Relaxed point defects in Mg2TeS (I-42d)

Each is one defect in a periodic cell, named by the atoms that it adds and removes. Nearby atoms may have rearranged, and its site needn't be the most stable one. Unless it was free, the lattice is the bulk crystal's, which may come from another functional.

One S vacancy (Mg24S11Te12, charge +2), relaxed in r2SCAN+rVV10:
47
Lattice="3.0259 -9.0778 -5.9849 3.0259 9.0778 -5.9849 9.0778 -3.0259 5.9849" pbc="T T T"
Te 5.955 -3.04 -9.042
Mg 7.921 -1.601 -7.966
Mg 4.131 1.655 -7.935
Mg 4.547 -4.869 -7.488
S 6.043 -6.068 -5.988
Te 9.114 2.916 -5.983
Te 8.915 -2.96 -5.897
Te 3.043 3.004 -5.902
Mg 4.796 -7.61 -4.564
Mg 13.323 -4.498 -4.558
Mg 10.808 -1.467 -4.62
Mg 4.816 4.575 -4.499
Mg 7.229 -4.621 -4.432
Mg 4.425 -1.934 -4.063
Mg 7.694 1.904 -3.957
S 6.166 -9.051 -3.127
S 11.983 -3.027 -3.118
Te 3.092 -6.014 -3.048
Te 9.1 -6.05 -3.013
Te 3.027 0.052 -2.967
Te 9.04 6.027 -2.999
Te 9.161 -0.06 -2.904
S 6.013 3.172 -2.87
S 6.058 -3.149 -2.849
Mg 10.591 -10.344 -1.554
Mg 7.64 -7.865 -1.549
Mg 10.537 -4.232 -1.521
Mg 1.492 -1.764 -1.49
Mg 7.569 -1.81 -1.445
Mg 4.566 1.791 -1.446
Mg 10.65 1.806 -1.432
Mg 7.523 4.404 -1.35
Mg 4.529 -4.358 -1.343
Te 12.118 -6.022 -0.105
S 9.118 -9.084 -0.038
S 9.058 -3.069 0.031
S 3.02 -3.004 0.001
Te 6.136 0.045 -0.042
S 9.069 3.049 -0.025
Mg 10.34 -7.528 1.423
Mg 4.395 -1.495 1.373
Mg 7.825 -4.573 1.53
Mg 10.268 -1.546 1.496
Mg 7.877 1.534 1.499
S 9.109 -6.081 2.991
S 9.082 -0.007 2.977
Te 9.054 -3.025 5.955

One S vacancy (Mg24S11Te12, charge -2), relaxed in r2SCAN+rVV10:
47
Lattice="3.0259 -9.0778 -5.9849 3.0259 9.0778 -5.9849 9.0778 -3.0259 5.9849" pbc="T T T"
Te 6.089 -3.207 -9.136
Mg 7.114 -0.957 -7.633
Mg 4.838 0.848 -7.649
Mg 4.553 -4.759 -7.481
Te 8.903 -2.816 -6.081
Te 3.207 2.78 -6.065
S 6.054 -6.035 -5.976
Te 15.091 -3.018 -5.977
Te 3.214 -2.831 -5.961
S 6.053 6.016 -5.992
Te 8.906 2.868 -5.882
Mg 10.809 -1.449 -4.556
Mg 4.773 -7.532 -4.471
Mg 7.295 -4.459 -4.508
Mg 4.888 4.368 -4.534
Mg 13.373 -4.57 -4.429
Mg 5.206 -1.109 -4.446
Mg 7.031 1.138 -4.314
S 6.052 -9.069 -3.054
Te 2.989 -5.97 -3.064
S 11.991 -3.04 -3.137
Te 9.057 -6.015 -2.975
S 12.099 3.027 -2.988
Te 9.055 6.061 -2.972
S 6.061 -3.056 -2.927
Te 2.963 -0.014 -2.944
Te 9.213 0.009 -2.861
S 6.1 3.046 -2.871
Mg 10.586 -10.306 -1.508
Mg 7.484 -7.809 -1.51
Mg 4.55 -4.334 -1.497
Mg 10.622 -4.23 -1.492
Mg 1.499 -1.78 -1.473
Mg 7.594 -1.778 -1.518
Mg 4.517 1.771 -1.513
Mg 10.727 1.714 -1.376
Mg 7.51 4.364 -1.388
S 9.1 -8.989 -0.042
S 9.038 -3.075 0.041
Te 6.062 -0.007 0.006
S 9.091 3.024 0.009
Mg 10.415 -7.429 1.415
Mg 7.727 -4.614 1.493
Mg 4.253 -1.519 1.481
Mg 10.354 -1.524 1.487
Mg 7.811 1.537 1.506
S 9.078 0.017 2.984

One S vacancy (Mg24S11Te12, charge -1, atomic moments summing to 0.3 μB), relaxed in r2SCAN+rVV10:
47
Lattice="3.0259 -9.0778 -5.9849 3.0259 9.0778 -5.9849 9.0778 -3.0259 5.9849" pbc="T T T"
Te 6.079 -3.081 -9.058
Mg 4.555 -4.756 -7.486
Mg 7.254 -0.996 -7.503
Mg 4.792 0.958 -7.522
Te 8.971 -2.876 -6.054
S 6.06 -6.023 -5.982
Te 3.139 2.857 -6.042
S 6.044 6.03 -5.994
Te 3.172 -2.893 -5.943
Te 8.932 2.916 -5.925
Mg 4.799 -7.535 -4.493
Mg 13.357 -4.561 -4.493
Mg 7.308 -4.473 -4.499
Mg 10.852 -1.483 -4.516
Mg 5.108 -1.217 -4.51
Mg 4.83 4.452 -4.516
Mg 7.068 1.237 -4.444
S 12.082 -3.037 -3.058
S 6.026 -9.062 -3.01
Te 3.009 -6.029 -3.03
Te 9.069 -6.016 -2.973
S 6.059 -3.016 -2.965
Te 3.023 -0.013 -2.975
S 12.098 3.013 -2.998
Te 9.056 6.052 -2.98
Te 9.123 -0.013 -2.94
S 6.059 3.013 -2.946
Mg 10.591 -10.311 -1.511
Mg 7.514 -7.811 -1.499
Mg 4.54 -4.295 -1.514
Mg 10.626 -4.248 -1.483
Mg 1.514 -1.782 -1.507
Mg 7.58 -1.788 -1.48
Mg 10.656 1.713 -1.453
Mg 4.522 1.773 -1.491
Mg 7.516 4.311 -1.457
S 9.099 -9.022 -0.025
S 9.053 -3.073 0.038
Te 6.042 -0.01 0.025
S 9.076 3.01 -0.014
Mg 10.393 -7.492 1.451
Mg 7.747 -4.604 1.493
Mg 4.229 -1.521 1.509
Mg 10.345 -1.532 1.503
Mg 7.814 1.527 1.506
S 9.09 0.018 2.987
Te 9.073 -3.019 5.969

One Te vacancy (Mg24S12Te11, charge +2), relaxed in r2SCAN+rVV10:
47
Lattice="3.0259 -9.0778 -5.9849 3.0259 9.0778 -5.9849 9.0778 -3.0259 5.9849" pbc="T T T"
Te 6.112 -2.919 -9.065
Te 6.027 2.959 -9.038
Mg 4.583 -4.698 -7.501
Mg 4.525 1.219 -7.451
Mg 7.548 -1.185 -7.44
S 6.084 -5.973 -6.014
Te 9.095 -2.988 -6.038
S 12.105 -0.012 -5.989
S 6.1 5.98 -5.97
S 6.023 0.008 -5.949
Te 9.072 3.001 -5.936
Mg 7.354 -4.445 -4.519
Mg 10.813 -1.501 -4.496
Mg 4.796 4.484 -4.501
Mg 4.764 -1.471 -4.442
Mg 7.275 1.498 -4.448
Mg 5.184 -7.245 -4.198
Mg 13.003 -4.827 -4.199
S 6.092 -9.104 -2.984
Te 9.073 -6.077 -3.026
S 6.013 -3.04 -3.007
S 12.064 -2.997 -2.992
Te 9.059 -0.015 -2.988
S 6.035 3.024 -2.974
S 12.103 2.972 -3.009
Te 2.928 0.045 -2.904
Te 9.181 6.004 -2.923
Mg 10.337 -9.974 -1.832
Mg 1.809 -2.123 -1.77
Mg 4.588 -4.355 -1.5
Mg 10.53 -4.25 -1.494
Mg 7.54 -1.8 -1.525
Mg 10.593 1.717 -1.506
Mg 4.56 1.78 -1.463
Mg 7.538 4.272 -1.498
Mg 7.55 -7.807 -1.446
Te 12.1 -6 -0.018
S 9.047 -3.017 -0.009
Te 6.019 -0.057 -0.004
Te 12.103 -0.019 -0.003
S 9.071 3.007 -0.045
Mg 10.344 -7.564 1.426
Mg 7.797 1.481 1.399
Mg 7.872 -4.555 1.471
Mg 4.316 -1.583 1.528
Mg 10.298 -1.509 1.457
S 9.133 0.081 2.957

One Te vacancy (Mg24S12Te11, charge -2), relaxed in r2SCAN+rVV10:
47
Lattice="3.0259 -9.0778 -5.9849 3.0259 9.0778 -5.9849 9.0778 -3.0259 5.9849" pbc="T T T"
Te 5.973 -2.853 -9.188
S 9.092 0.015 -8.896
Mg 4.54 -4.744 -7.59
Mg 7.559 -1.271 -7.516
Mg 4.563 1.237 -7.52
S 6.023 -6.018 -6.079
S 6.036 5.928 -6.085
Te 9.057 -3.053 -5.996
Te 3.03 -3.023 -5.975
S 6.067 -0.006 -5.977
Mg 13.401 -4.065 -4.986
Mg 4.818 -8.062 -4.949
Mg 7.271 -4.593 -4.518
Mg 10.948 -1.555 -4.537
Mg 4.804 -1.517 -4.491
Mg 7.327 1.514 -4.488
Mg 4.78 4.562 -4.499
Te 3.12 -6.257 -3.191
Te 9.081 -6.058 -2.991
S 6.049 -3.054 -2.999
S 12.105 -3.044 -2.964
Te 3.029 -0.012 -3.021
Te 9.116 -0.022 -3.009
S 6.053 3.043 -3.016
Mg 4.503 -4.405 -1.594
Mg 7.607 -7.858 -1.451
Mg 10.592 -4.266 -1.487
Mg 7.547 -1.77 -1.486
Mg 4.519 1.788 -1.534
Mg 10.611 1.816 -1.488
Mg 7.615 4.295 -1.525
Mg 10.576 -10.787 -1.011
Mg 1.503 -1.29 -0.954
Te 6.085 -6.039 0.022
S 9.06 -3.027 0.016
Te 6.051 0.036 -0.008
Te 12.097 -0.031 -0.008
S 9.067 3.004 0.002
S 9.133 -8.977 0.1
Mg 4.079 -1.444 1.359
Mg 10.301 -1.512 1.541
Mg 7.82 -4.508 1.596
Mg 7.878 1.457 1.572
Mg 10.349 -7.485 1.668
Te 5.97 -2.937 2.913
S 9.019 -0.138 3.135
S 9.146 -5.874 3.182

One Te vacancy (Mg24S12Te11, charge -3, atomic moments summing to 0.2 μB), relaxed in r2SCAN+rVV10:
47
Lattice="3.0259 -9.0778 -5.9849 3.0259 9.0778 -5.9849 9.0778 -3.0259 5.9849" pbc="T T T"
Te 5.971 -2.904 -9.109
S 9.02 0.037 -8.958
Mg 4.549 -4.785 -7.554
Mg 7.547 -1.262 -7.511
Mg 4.562 1.245 -7.512
S 6.062 -6.023 -6.053
Te 3.046 -3.028 -5.97
Te 9.071 -3.028 -5.989
Te 3.029 2.999 -5.971
S 6.042 5.962 -6.038
S 6.061 0.002 -5.947
Mg 4.612 -8.004 -5.06
Mg 13.557 -4.156 -5.114
Mg 11.065 -1.612 -4.581
Mg 7.283 -4.572 -4.516
Mg 4.766 -1.489 -4.454
Mg 7.358 1.503 -4.468
Mg 4.782 4.577 -4.478
Te 3.079 -6.195 -3.146
Te 9.076 -6.054 -2.979
S 12.173 -3.089 -2.972
S 6.053 -3.035 -2.994
Te 9.192 -0.026 -3.018
S 6.066 3.036 -3.008
Te 2.964 -0.059 -2.927
Mg 4.469 -4.355 -1.578
Mg 7.547 -7.864 -1.495
Mg 10.632 -4.268 -1.499
Mg 7.587 -1.75 -1.511
Mg 4.518 1.777 -1.533
Mg 10.653 1.883 -1.455
Mg 7.625 4.322 -1.527
Mg 10.721 -10.749 -0.892
Mg 1.225 -1.42 -0.852
S 9.098 -8.958 0.032
Te 6.055 -6.028 -0.007
S 9.084 -3.022 -0.007
Te 6.056 0.019 -0.016
S 9.011 2.981 -0.01
Mg 4.112 -1.45 1.403
Mg 7.809 -4.505 1.544
Mg 10.315 -7.501 1.593
Mg 10.322 -1.524 1.559
Mg 7.871 1.457 1.563
Te 6.032 -2.912 2.947
S 9.126 -5.911 3.068
S 9.041 -0.104 3.092

One Mg vacancy (Mg23S12Te12, charge -2), relaxed in r2SCAN+rVV10:
47
Lattice="3.0259 -9.0778 -5.9849 3.0259 9.0778 -5.9849 9.0778 -3.0259 5.9849" pbc="T T T"
Te 6.021 -3.014 -8.989
S 9.096 -0.03 -8.898
Mg 4.626 1.315 -7.569
Mg 4.569 -4.834 -7.464
Mg 7.606 -1.244 -7.505
S 6.065 -6.037 -6.066
S 6.052 -0.001 -5.992
Te 3.033 3.016 -5.997
Te 3.115 -8.99 -5.879
Te 9.056 -3.056 -5.933
Mg 13.404 -4.473 -4.573
Mg 7.213 -4.641 -4.516
Mg 4.802 -1.525 -4.508
Mg 10.875 -1.52 -4.506
Mg 7.311 1.522 -4.521
Mg 4.791 4.572 -4.487
Te 3.129 -6.114 -3.101
Te 9.074 -6.054 -2.971
S 6.04 -3.038 -2.998
S 12.114 -3.02 -2.995
Te 3.031 -0.021 -2.997
Te 9.08 -0.002 -2.996
S 6.064 3.033 -3.022
S 12.099 3.039 -2.975
Mg 4.445 -4.317 -1.558
Mg 7.546 -7.892 -1.503
Mg 10.608 -4.271 -1.504
Mg 7.543 -1.791 -1.501
Mg 4.506 1.827 -1.493
Mg 10.59 1.789 -1.486
Mg 7.552 4.305 -1.505
Mg 10.645 -10.386 -1.414
Mg 1.438 -1.704 -1.414
S 9.101 -9.065 0.029
Te 12.089 -6.053 -0.004
Te 6.055 -6.032 -0.014
S 3.019 -3.013 -0.002
S 9.079 -3.024 0
Te 6.05 0.005 -0.017
S 9.059 3.03 -0.007
Mg 7.817 -4.541 1.509
Mg 10.333 -1.514 1.516
Mg 4.195 -1.432 1.529
Mg 7.813 1.515 1.509
Mg 10.384 -7.609 1.592
Te 6.047 -2.998 2.981
S 9.062 -0.008 2.99

One Mg vacancy (Mg23S12Te12, charge -1, atomic moments summing to 0.5 μB), relaxed in r2SCAN+rVV10:
47
Lattice="3.0259 -9.0778 -5.9849 3.0259 9.0778 -5.9849 9.0778 -3.0259 5.9849" pbc="T T T"
Te 6.093 2.769 -9.187
Te 6.044 -2.992 -9.026
S 9.079 -0.068 -8.938
Mg 4.591 -4.803 -7.498
Mg 7.623 -1.268 -7.49
Mg 4.568 1.173 -7.523
S 6.026 -6.036 -6.06
S 6.058 -0.037 -5.97
Te 3.092 3.01 -6.029
Te 9.07 3.029 -5.979
Te 9.061 -3.07 -5.939
S 12.068 0.047 -5.948
Te 3.072 -8.778 -5.76
Mg 7.221 -4.646 -4.537
Mg 13.369 -4.462 -4.524
Mg 4.778 -1.533 -4.486
Mg 10.841 -1.518 -4.498
Mg 7.293 1.506 -4.489
Mg 4.819 4.564 -4.489
Te 9.053 -6.084 -2.992
S 6.029 -3.063 -3.012
S 12.055 -3.05 -2.985
Te 3.018 0.028 -2.997
Te 9.078 0.002 -2.977
S 6.071 3.045 -3.004
Mg 4.507 -4.377 -1.595
Mg 10.605 -10.229 -1.453
Mg 7.498 -7.892 -1.537
Mg 10.558 -4.316 -1.5
Mg 7.534 -1.803 -1.507
Mg 4.51 1.849 -1.471
Mg 10.613 1.781 -1.489
Mg 7.572 4.306 -1.499
Mg 1.525 -1.626 -1.352
Te 12.081 -6.073 0.004
S 3.059 -3.043 -0.036
S 9.072 -3.03 -0.005
Te 6.054 0.004 -0.033
S 9.107 3.053 -0.014
Mg 7.843 -4.542 1.518
Mg 4.262 -1.467 1.535
Mg 10.333 -1.494 1.469
Mg 7.822 1.534 1.473
Mg 10.336 -7.583 1.567
Te 6.115 -2.998 3.032
S 9.088 0.028 2.953
S 9.132 -5.987 3.081

One interstitial Te atom (Mg24S12Te13, charge -2), loosely relaxed in r2SCAN+rVV10:
49
Lattice="3.0259 -9.0778 -5.9849 3.0259 9.0778 -5.9849 9.0778 -3.0259 5.9849" pbc="T T T"
Te 6.062 -0.018 -11.89
Te 6.017 -3.055 -8.991
Mg 4.618 1.226 -7.658
Mg 7.606 -1.31 -7.525
Mg 4.54 -4.817 -7.408
S 5.97 -0.194 -6.216
Te 8.902 3.017 -6.137
S 6.118 -6.017 -5.963
Te 3.024 -2.996 -5.974
Te 9.032 -2.949 -5.86
S 12 0.057 -5.892
Te 4.256 2.986 -5.739
Mg 6.65 1.853 -4.891
Mg 4.9 -7.575 -4.533
Mg 4.885 -1.529 -4.505
Mg 7.37 -4.586 -4.365
Mg 13.312 -4.446 -4.364
Mg 10.608 -1.282 -4.325
Mg 5.188 4.86 -4.234
Te 8.552 0.335 -3.477
Te 3.114 -6.006 -3.175
Te 9.254 -6.19 -3.099
S 6.093 -9.066 -2.975
S 6.139 -2.979 -2.963
S 11.95 -2.92 -2.985
Te 3.045 -0.055 -2.961
S 12.047 2.938 -2.898
Te 9.084 6.087 -2.903
S 6.185 3.223 -2.727
Mg 10.193 1.846 -1.71
Mg 7.59 -7.73 -1.511
Mg 10.49 -4.301 -1.459
Mg 4.514 -4.164 -1.541
Mg 7.743 -1.623 -1.466
Mg 4.561 1.875 -1.548
Mg 1.484 -1.817 -1.426
Mg 10.519 -10.314 -1.295
Mg 7.591 4.428 -1.245
Te 10.075 -0.459 -0.42
Te 6.043 0.091 -0.053
S 3.182 -2.796 0.038
S 8.804 -3.486 0.104
S 9.139 3.178 0.075
Mg 8.248 1.169 1.237
Mg 10.315 -7.516 1.492
Mg 4.44 -1.36 1.525
Mg 7.556 -4.826 1.589
Mg 9.978 -1.936 1.737
S 9.057 -0.122 3.226

One interstitial Te atom (Mg24S12Te13, charge -1, atomic moments summing to 0.5 μB), loosely relaxed in r2SCAN+rVV10:
49
Lattice="3.0259 -9.0778 -5.9849 3.0259 9.0778 -5.9849 9.0778 -3.0259 5.9849" pbc="T T T"
Te 6.064 -0.007 -11.916
Te 5.98 -3.027 -8.972
Mg 4.643 1.18 -7.672
Mg 7.602 -1.295 -7.52
Mg 4.543 -4.834 -7.405
S 5.981 -0.182 -6.162
Te 8.88 2.973 -6.065
S 6.118 -6.04 -5.963
Te 9.023 -2.949 -5.866
S 12.001 0.047 -5.893
Te 4.176 2.988 -5.761
Mg 6.652 1.778 -4.781
Mg 4.884 -7.578 -4.525
Mg 4.859 -1.564 -4.498
Mg 7.362 -4.597 -4.386
Mg 13.313 -4.432 -4.407
Mg 10.641 -1.313 -4.339
Mg 5.115 4.892 -4.217
Te 8.589 0.271 -3.355
Te 9.22 -6.192 -3.076
Te 3.107 -6.02 -3.143
S 6.088 -9.077 -2.988
S 6.116 -3.021 -2.963
S 11.965 -2.94 -2.989
Te 3.054 -0.025 -2.985
S 12.056 2.992 -2.938
Te 9.088 6.083 -2.923
S 6.14 3.214 -2.76
Mg 10.196 1.962 -1.739
Mg 7.566 -7.758 -1.5
Mg 10.52 -4.328 -1.482
Mg 4.521 -4.203 -1.516
Mg 7.703 -1.709 -1.489
Mg 4.576 1.838 -1.509
Mg 1.505 -1.792 -1.448
Mg 10.517 -10.306 -1.319
Mg 7.562 4.444 -1.288
Te 10.332 -0.359 -0.435
Te 12.093 -6.046 0.017
S 8.836 -3.392 0.042
S 3.165 -2.828 0.034
Te 6.119 0.057 -0.044
S 9.095 3.197 0.059
Mg 8.194 1.278 1.323
Mg 10.308 -7.536 1.506
Mg 7.585 -4.763 1.537
Mg 4.437 -1.374 1.509
Mg 9.972 -1.895 1.722
S 9.059 -0.108 3.19

One interstitial Mg atom (Mg25S12Te12, charge +1, atomic moments summing to 0.3 μB), loosely relaxed in r2SCAN+rVV10:
49
Lattice="3.0259 -9.0778 -5.9849 3.0259 9.0778 -5.9849 9.0778 -3.0259 5.9849" pbc="T T T"
Te 6.028 -3.095 -8.908
S 9.083 -0.049 -8.932
Mg 4.669 1.197 -7.551
Mg 7.634 -1.255 -7.396
Mg 4.443 -4.863 -7.17
Te 3.21 3.042 -6.062
Te 9.103 -3.075 -5.96
S 6.075 -0.027 -5.978
S 12.085 0.018 -5.953
S 6.105 -6.079 -5.919
Mg 13.378 -4.395 -4.455
Mg 10.847 -1.496 -4.488
Mg 7.304 1.53 -4.504
Mg 4.936 4.554 -4.479
Mg 4.861 -7.595 -4.448
Mg 7.313 -4.548 -4.435
Mg 4.775 -1.46 -4.441
Te 2.917 0.114 -3.097
Te 9.111 -6.126 -3.043
Te 3.054 -6.04 -3.044
S 6.031 -3.015 -3.013
S 12.101 -2.983 -2.968
Te 9.05 -0.014 -3.013
S 6.101 3.04 -2.962
Mg 10.57 -4.308 -1.562
Mg 10.591 1.737 -1.623
Mg 4.477 1.813 -1.561
Mg 7.569 -7.828 -1.488
Mg 4.544 -4.268 -1.504
Mg 1.553 -1.756 -1.547
Mg 7.538 -1.778 -1.512
Mg 7.632 4.32 -1.508
Mg 10.634 -10.308 -1.358
S 9.023 -3.104 -0.099
Te 5.884 -0.068 -0.125
Te 6.042 -6.047 -0.011
Te 12.07 -5.966 0.046
S 3.037 -3.004 -0.012
Te 0.076 -0.026 0.032
S 9.172 3.037 0.073
Mg 10.151 -1.49 1.304
Mg 7.663 1.319 1.349
Mg 10.32 -7.546 1.492
Mg 7.824 -4.55 1.479
Mg 4.277 -1.544 1.534
Mg 10.479 1.396 1.46
S 9.08 -6.037 2.984
Te 6.134 -2.979 3.02
S 9.112 0.07 3.09

S in place of one Mg atom (Mg23S13Te12, charge +2), loosely relaxed in r2SCAN+rVV10:
48
Lattice="3.0259 -9.0778 -5.9849 3.0259 9.0778 -5.9849 9.0778 -3.0259 5.9849" pbc="T T T"
Te 6.105 -3.034 -9.046
Te 5.978 2.902 -8.983
S 9.082 -0.184 -8.789
Mg 4.384 -4.642 -7.663
Mg 4.566 0.881 -7.471
Mg 7.615 -1.413 -7.357
Te 3.325 3.039 -6.244
S 5.773 -6.001 -5.973
Te 9.037 -3.241 -5.889
S 6.109 -0.116 -5.915
S 12.032 0.013 -5.915
Te 9.056 3.071 -5.861
S 4.656 -7.331 -4.688
Mg 13.385 -4.558 -4.501
Mg 10.808 -1.592 -4.49
Mg 4.903 4.534 -4.504
Mg 4.792 -1.551 -4.438
Mg 7.288 1.476 -4.43
Mg 7.267 -4.624 -4.307
Te 3.013 0.096 -3.073
S 12.075 -3.14 -3.032
Te 9.1 -0.029 -2.976
S 6.051 3.02 -2.951
Te 9.029 -6.213 -2.94
S 6.001 -3.063 -2.942
Mg 10.477 -9.931 -1.667
Mg 10.652 1.77 -1.574
Mg 10.513 -4.35 -1.539
Mg 7.537 -1.767 -1.496
Mg 1.634 -1.672 -1.486
Mg 4.541 1.733 -1.506
Mg 7.608 4.243 -1.49
Mg 7.415 -7.867 -1.385
Mg 4.572 -4.264 -1.392
Te 12.068 -11.755 -0.114
S 9.101 -3 -0.056
S 9.192 3.028 -0.053
Te 12.065 -6.06 0.035
S 3.07 -2.952 0.035
Te 6.006 -0.008 0.01
Mg 10.418 -1.436 1.288
Mg 7.813 1.577 1.368
Mg 10.218 -7.502 1.484
Mg 7.902 -4.464 1.511
Mg 4.328 -1.508 1.636
S 9.123 0.062 2.787
S 9.152 -5.946 3.049
Te 6.21 -3.013 3.155

S in place of one Mg atom (Mg23S13Te12, charge -2), loosely relaxed in r2SCAN+rVV10:
48
Lattice="3.0259 -9.0778 -5.9849 3.0259 9.0778 -5.9849 9.0778 -3.0259 5.9849" pbc="T T T"
Te 5.868 -3.064 -9.033
S 9.217 -0.73 -8.263
Mg 4.55 1.394 -7.595
Mg 4.491 -4.892 -7.442
Mg 7.199 -1.482 -7.249
S 6.082 -6.037 -6.076
Te 3.015 -8.952 -5.9
Te 9.004 -3.14 -5.886
S 5.878 0.061 -5.929
Mg 13.322 -4.433 -4.611
Mg 10.846 -1.471 -4.619
Mg 7.286 1.565 -4.569
Mg 4.761 4.649 -4.512
Mg 7.194 -4.712 -4.435
Mg 4.713 -1.503 -4.419
S 6.171 -8.267 -3.789
Te 3.079 -6.051 -3.092
Te 9.082 0.035 -3.096
S 6.039 3.093 -3.084
Te 9.176 -6.011 -2.962
S 6.024 -3.033 -3.001
S 12.086 -2.939 -3.046
Te 2.973 0.044 -2.966
Mg 7.523 -7.832 -1.645
Mg 7.611 -1.793 -1.591
Mg 10.553 1.832 -1.555
Mg 7.534 4.378 -1.591
Mg 10.565 -10.376 -1.484
Mg 4.398 -4.255 -1.545
Mg 10.672 -4.225 -1.515
Mg 4.549 1.856 -1.52
Mg 1.365 -1.65 -1.426
Te 6.029 -6.024 -0.101
Te 6.165 0.032 -0.145
S 9.031 3.089 -0.092
S 9.086 -9.001 -0.044
Te 12.095 -6.037 0.01
S 9.104 -3.009 -0.046
S 2.976 -2.917 -0.012
Te 12.063 0.062 -0.036
Mg 7.806 -4.53 1.429
Mg 4.209 -1.263 1.407
Mg 7.839 1.555 1.446
Mg 10.306 -1.479 1.481
Mg 10.34 -7.583 1.555
Te 6.035 -2.967 2.848
S 9.048 -5.996 2.965
S 9.016 -0.003 2.957

S in place of one Mg atom (Mg23S13Te12, charge -4), loosely relaxed in r2SCAN+rVV10:
48
Lattice="3.0259 -9.0778 -5.9849 3.0259 9.0778 -5.9849 9.0778 -3.0259 5.9849" pbc="T T T"
Te 5.831 -2.759 -9.399
S 9.019 -0.629 -8.297
Mg 4.484 -4.518 -7.766
Mg 4.826 1.104 -7.467
Mg 7.505 -2.129 -7.097
S 6.575 -4.599 -6.606
Te 3.149 2.934 -6.021
Te 8.999 3.008 -5.897
S 6.129 -0.252 -5.842
Te 9.549 -3.334 -5.533
S 6.138 -7.584 -5.188
Mg 13.039 -4.325 -4.815
Mg 4.74 4.668 -4.469
Mg 4.754 -1.615 -4.351
Mg 11.082 -1.477 -4.416
Mg 7.242 1.437 -4.402
Mg 6.636 -5.393 -4.317
Te 3.146 -6.067 -2.95
Te 9.15 -0.059 -3.006
S 5.988 3.066 -3.015
S 12.101 3.059 -2.951
Te 8.975 -6.279 -2.87
S 6.013 -3.224 -2.946
Te 3.017 0.066 -2.943
S 12.184 -3.03 -2.838
Mg 10.481 -10.27 -1.625
Mg 10.545 -4.359 -1.57
Mg 7.6 -1.916 -1.576
Mg 7.605 4.371 -1.635
Mg 10.668 1.694 -1.485
Mg 4.393 -4.211 -1.352
Mg 1.342 -1.563 -1.388
Mg 7.368 -8.058 -1.333
Mg 4.35 2.086 -1.189
Te 6.142 -0.071 -0.216
S 9.039 2.926 -0.177
Te 11.901 -11.883 -0.031
Te 12.049 -6.036 0.026
S 9.102 -3.1 -0.015
S 2.923 -2.819 0.042
S 9.163 -8.993 0.092
Mg 3.8 -0.755 1.407
Mg 7.718 1.497 1.358
Mg 7.773 -4.523 1.55
Mg 10.352 -1.522 1.453
Mg 10.425 -7.586 1.648
Te 5.953 -2.885 2.762
S 9.06 0.05 2.864

S in place of one Mg atom (Mg23S13Te12, charge -1, atomic moments summing to 0.6 μB), loosely relaxed in r2SCAN+rVV10:
48
Lattice="3.0259 -9.0778 -5.9849 3.0259 9.0778 -5.9849 9.0778 -3.0259 5.9849" pbc="T T T"
Te 5.995 -2.981 -9.019
S 9.229 -0.433 -8.544
Mg 4.511 -4.8 -7.53
Mg 4.53 1.356 -7.524
Mg 7.357 -1.374 -7.269
S 6.041 -6.013 -6.17
Te 3.081 -8.966 -5.909
Te 9.038 -3.075 -5.886
S 5.936 0.048 -5.921
S 12.129 0.017 -5.918
Mg 7.149 -4.673 -4.525
Mg 13.355 -4.437 -4.515
Mg 4.706 -1.524 -4.474
Mg 10.85 -1.506 -4.485
Mg 7.285 1.551 -4.505
Mg 4.799 4.61 -4.502
S 5.731 -8.386 -4.304
Te 3.052 -6.116 -3.076
Te 9.012 -6.108 -3.012
S 6.005 -3.046 -3.035
S 12.071 -3.008 -2.971
Te 2.978 0.028 -2.999
Te 9.085 0.039 -3.03
S 6.072 3.102 -3.038
Mg 4.425 -4.312 -1.59
Mg 7.574 -1.813 -1.592
Mg 4.537 1.846 -1.555
Mg 10.614 -10.26 -1.469
Mg 10.561 -4.314 -1.532
Mg 10.565 1.834 -1.495
Mg 7.564 4.388 -1.547
Mg 7.576 -7.811 -1.369
Mg 1.468 -1.703 -1.448
S 9.068 -3.03 -0.051
Te 6.144 0.04 -0.14
Te 12.049 -6.069 -0.017
Te 6.014 -5.996 -0.017
S 3.02 -2.995 -0.034
Te 12.067 0.057 0.009
S 9.064 3.126 -0.027
Mg 4.241 -1.335 1.322
Mg 7.822 1.564 1.439
Mg 7.812 -4.505 1.488
Mg 10.288 -1.499 1.462
Mg 10.351 -7.573 1.623
Te 6.083 -2.924 2.945
S 9.037 0.033 2.932
S 9.051 -5.987 3.014

S in place of one Mg atom (Mg23S13Te12, charge -3, atomic moments summing to 0.6 μB), loosely relaxed in r2SCAN+rVV10:
48
Lattice="3.0259 -9.0778 -5.9849 3.0259 9.0778 -5.9849 9.0778 -3.0259 5.9849" pbc="T T T"
Te 6.169 -2.796 -9.021
Mg 4.673 -4.689 -7.529
Mg 4.642 1.285 -7.453
Mg 7.791 -1.171 -7.317
S 6.28 -5.58 -6.063
Te 3.083 3.136 -6.029
S 6.07 5.914 -6.001
S 6.151 0.072 -5.939
Te 9.073 -2.991 -5.761
Te 9.112 3.119 -5.798
Mg 13.283 -4.481 -4.452
Mg 4.974 -1.613 -4.544
Mg 10.893 -1.457 -4.508
Mg 4.847 4.546 -4.407
Mg 5.545 -7.09 -4.304
Mg 7.299 1.581 -4.346
Te 3.091 0.02 -3.336
Te 3.192 -6.118 -3.041
Te 8.995 -5.938 -3.024
S 6.047 -2.974 -2.904
S 12.121 -2.946 -2.915
Te 9.149 0.078 -2.921
S 5.978 3.016 -2.87
S 6.279 -8.892 -2.641
Mg 10.478 -10.092 -1.64
Mg 4.632 -4.261 -1.483
Mg 10.515 -4.246 -1.522
Mg 7.519 -1.734 -1.511
Mg 1.715 -1.593 -1.455
Mg 10.643 1.935 -1.487
Mg 7.438 4.402 -1.397
Mg 7.757 -7.608 -1.263
Mg 4.205 1.67 -1.325
Te 11.68 6.001 -0.321
Te 12.138 -5.992 -0.083
S 9.045 -2.965 0.016
Te 6.109 0.049 0.023
S 9.045 3.078 0.013
S 9.217 -8.96 0.137
S 2.447 0.192 0.109
Mg 10.337 -1.409 1.4
Mg 3.984 -1.259 1.388
Mg 7.754 1.63 1.548
Mg 10.515 -7.475 1.588
Mg 7.836 -4.387 1.646
S 9.143 0.115 2.941
S 9.199 -5.951 3.019
Te 5.881 -2.872 2.959
